Relaxed structures: I41/a BaMoO4(101) on R-3m Sb2Te3(0001)

2 cells of BaMoO4(101) on 5 of Sb2Te3(0001), with [11-1] along [10-10]; the film is strained by +4.4% and −1.5% in the plane and −1.3% along its normal. The learned potential PET-MAD placed the film on the substrate, for up to three pairs of terminations. DFT then relaxed up to 6 Å on each side of the interface, with the rest of the substrate held and the rest of the film rigid, and the same atoms of each slab alone.

The interface (16 Ba, 16 Mo, 64 O, 30 Sb and 45 Te atoms), relaxed in r2SCAN+rVV10:
171
Lattice="0 7.4168 0 -10.7052 -3.7084 0 0 0 64" pbc="T T F"
Te -8.559 0 7.173
Te -4.277 0 7.173
Te -10.701 3.709 7.173
Te -6.418 3.709 7.173
Te -2.136 3.709 7.173
Sb -8.56 -2.469 8.864
Sb -10.701 1.239 8.864
Sb -6.419 1.239 8.864
Sb -2.137 1.239 8.864
Sb -4.278 4.948 8.864
Te -10.703 -1.234 10.837
Te -6.421 -1.234 10.837
Te -8.562 2.474 10.837
Te -4.28 2.474 10.837
Te -2.139 6.183 10.837
Sb -8.564 0 12.804
Sb -4.282 0 12.804
Sb 0 0 12.804
Sb -6.423 3.708 12.804
Sb -2.141 3.708 12.804
Te -8.564 -2.472 14.505
Te -6.423 1.236 14.505
Te -2.141 1.236 14.505
Te -4.282 4.944 14.505
Te 0 4.944 14.505
Te -6.423 -1.236 17.534
Te -8.564 2.472 17.534
Te -4.282 2.472 17.534
Te 0 2.472 17.534
Te -2.141 6.181 17.534
Sb -8.564 0 19.235
Sb -4.282 0 19.235
Sb 0 0 19.235
Sb -6.423 3.708 19.235
Sb -2.141 3.708 19.235
Te -8.564 -2.472 21.209
Te -6.423 1.236 21.209
Te -2.141 1.236 21.209
Te -4.282 4.944 21.209
Te 0 4.944 21.209
Sb -6.423 -1.236 23.183
Sb -8.564 2.472 23.183
Sb -4.282 2.472 23.183
Sb 0 2.472 23.183
Sb -2.141 6.181 23.183
Te -8.564 0 24.884
Te -4.282 0 24.884
Te 0 0 24.884
Te -6.423 3.708 24.884
Te -2.141 3.708 24.884
Te -8.564 -2.472 27.913
Te -6.423 1.236 27.913
Te -2.141 1.236 27.913
Te -4.282 4.944 27.913
Te 0 4.944 27.913
Sb -6.423 -1.236 29.614
Sb -8.564 2.472 29.614
Sb -4.282 2.472 29.614
Sb 0 2.472 29.614
Sb -2.141 6.181 29.614
Te -8.569 -0.01 31.578
Te -4.275 -0.007 31.595
Te -10.703 3.7 31.586
Te -6.432 3.704 31.624
Te -2.14 3.704 31.612
Sb -6.406 1.223 33.505
Sb -2.057 1.233 33.567
Sb -4.328 4.896 33.579
Sb -0.016 4.915 33.621
Sb -8.581 -2.453 33.669
Te -4.276 2.407 35.214
Te -6.446 -1.245 35.3
Te -8.516 2.465 35.263
Te -2.144 6.16 35.277
Te -0.011 2.477 35.358
O -9.722 -2.701 38.082
O -4.382 -0.776 38.091
O -9.088 0.054 38.327
Ba -10.585 2.21 38.319
Ba -5.239 4.118 38.304
O -3.723 1.981 38.469
O -6.918 2.133 38.889
O -1.569 3.965 38.877
Mo -8.982 -1.501 39.141
Mo -3.624 0.38 39.185
O -7.274 -1.972 39.399
O -1.916 -0.112 39.401
O -9.195 2.835 40.423
O -3.843 4.688 40.413
Mo -7.537 2.193 40.525
Mo -2.189 4.034 40.513
O -9.835 -1.413 40.703
O -4.462 0.413 40.758
O -7.605 0.6 41.301
O -2.249 2.453 41.315
O -1.073 5.082 41.422
O -6.426 3.231 41.45
Ba -5.96 -1.55 41.791
Ba -0.604 0.308 41.785
Ba -9.749 0.236 43.037
Ba -4.397 2.09 43.037
O -9.157 2.844 43.252
O -3.804 4.698 43.252
O -8.092 -1.939 43.51
O -2.74 -0.085 43.51
O -5.865 -0.016 43.962
O -0.512 1.838 43.962
Mo -8.17 3.886 44.291
Mo -2.818 5.74 44.291
O -6.541 3.219 44.505
O -1.188 5.074 44.505
O -8.276 0.762 45.337
O -2.923 2.616 45.337
Mo -6.651 0.087 45.552
Mo -1.298 1.941 45.552
O -8.96 3.985 45.879
O -3.607 5.839 45.879
O -6.739 -1.506 46.331
O -1.386 0.348 46.331
O -5.655 1.125 46.586
O -0.303 2.979 46.586
Ba -10.427 1.88 46.809
Ba -5.074 3.735 46.809
Ba -8.872 -1.89 48.079
Ba -3.52 -0.036 48.079
O -8.28 0.718 48.294
O -2.928 2.572 48.294
O -7.215 3.352 48.552
O -1.863 5.206 48.552
O -10.34 3.421 49.005
O -4.988 5.275 49.005
Mo -7.293 1.759 49.333
Mo -1.941 3.614 49.333
O -5.664 1.093 49.548
O -0.311 2.947 49.548
O -7.399 -1.364 50.379
O -2.046 0.49 50.379
Mo -5.774 5.378 50.594
Mo -0.421 7.232 50.594
O -8.083 1.859 50.921
O -2.731 3.713 50.921
O -5.862 3.784 51.373
O -0.509 5.639 51.373
O -10.131 -2.856 51.629
O -4.779 -1.001 51.629
Ba -9.55 -0.246 51.851
Ba -4.197 1.608 51.851
Ba -7.984 3.381 53.114
Ba -2.632 5.235 53.114
O -7.468 -1.395 53.413
O -2.115 0.459 53.413
O -6.354 1.24 53.597
O -1.002 3.094 53.597
O -9.517 1.42 54.143
O -4.165 3.274 54.143
Mo -6.388 -0.356 54.367
Mo -1.036 1.498 54.367
O -10.065 -2.81 54.472
O -4.713 -0.956 54.472
O -6.702 3.797 55.518
O -1.35 5.651 55.518
Mo -10.339 1.458 55.725
Mo -4.987 3.312 55.725
O -7.023 -0.346 55.999
O -1.67 1.508 55.999
O -10.211 -0.128 56.47
O -4.858 1.726 56.47
Ba -8.733 -2.275 56.62
Ba -3.38 -0.421 56.62
O -9.597 2.647 56.782
O -4.244 4.502 56.782

The strained slab of I41/a BaMoO4(101) alone (16 Ba, 16 Mo and 64 O atoms), relaxed in r2SCAN+rVV10:
96
Lattice="0 7.4168 0 -10.7052 -3.7084 0 0 0 32" pbc="T T F"
O -9.727 -2.689 6.671
O -4.374 -0.836 6.671
Ba -10.58 2.233 6.84
Ba -5.228 4.086 6.841
O -9.107 0.085 6.973
O -3.754 1.938 6.972
O -6.941 2.154 7.443
O -1.586 4.009 7.444
Mo -8.981 -1.498 7.728
Mo -3.628 0.355 7.728
O -7.265 -1.977 7.941
O -1.912 -0.124 7.941
O -9.239 2.792 8.974
O -3.886 4.646 8.974
Mo -7.567 2.182 9.078
Mo -2.214 4.037 9.079
O -9.807 -1.449 9.307
O -4.455 0.405 9.307
O -7.607 0.587 9.848
O -2.254 2.441 9.848
O -6.476 3.225 10.018
O -1.124 5.079 10.021
Ba -5.976 -1.556 10.336
Ba -0.623 0.298 10.336
Ba -9.764 0.224 11.595
Ba -4.411 2.078 11.595
O -9.172 2.832 11.809
O -3.819 4.686 11.809
O -8.107 -1.951 12.068
O -2.754 -0.097 12.068
O -5.879 -0.028 12.52
O -0.527 1.826 12.52
Mo -8.185 3.873 12.849
Mo -2.832 5.727 12.849
O -6.556 3.207 13.063
O -1.203 5.061 13.063
O -8.29 0.749 13.895
O -2.938 2.604 13.895
Mo -6.665 0.074 14.109
Mo -1.313 1.929 14.109
O -8.975 3.973 14.437
O -3.622 5.827 14.437
O -6.753 -1.519 14.889
O -1.401 0.336 14.889
O -5.67 1.112 15.144
O -0.318 2.966 15.144
Ba -10.441 1.868 15.366
Ba -5.088 3.722 15.366
Ba -8.887 -1.903 16.637
Ba -3.534 -0.048 16.637
O -8.295 0.705 16.852
O -2.942 2.56 16.852
O -7.23 3.339 17.11
O -1.877 5.193 17.11
O -10.355 3.408 17.562
O -5.002 5.262 17.562
Mo -7.308 1.747 17.891
Mo -1.956 3.601 17.891
O -5.679 1.081 18.106
O -0.326 2.935 18.106
O -7.414 -1.377 18.937
O -2.061 0.477 18.937
Mo -5.788 5.365 19.152
Mo -0.436 7.219 19.152
O -8.098 1.847 19.479
O -2.745 3.701 19.479
O -5.876 3.772 19.931
O -0.524 5.626 19.931
O -10.146 -2.868 20.187
O -4.793 -1.014 20.187
Ba -9.564 -0.258 20.409
Ba -4.212 1.596 20.409
Ba -7.999 3.369 21.672
Ba -2.646 5.223 21.672
O -7.483 -1.408 21.971
O -2.13 0.447 21.971
O -6.369 1.227 22.155
O -1.016 3.082 22.155
O -9.532 1.408 22.701
O -4.179 3.262 22.701
Mo -6.403 -0.369 22.924
Mo -1.05 1.486 22.924
O -10.08 -2.823 23.03
O -4.727 -0.969 23.03
O -6.717 3.784 24.075
O -1.364 5.638 24.075
Mo -10.354 1.445 24.283
Mo -5.001 3.3 24.283
O -7.037 -0.358 24.557
O -1.685 1.496 24.557
O -10.226 -0.141 25.028
O -4.873 1.714 25.028
Ba -8.748 -2.288 25.177
Ba -3.395 -0.433 25.177
O -9.611 2.635 25.34
O -4.259 4.489 25.34
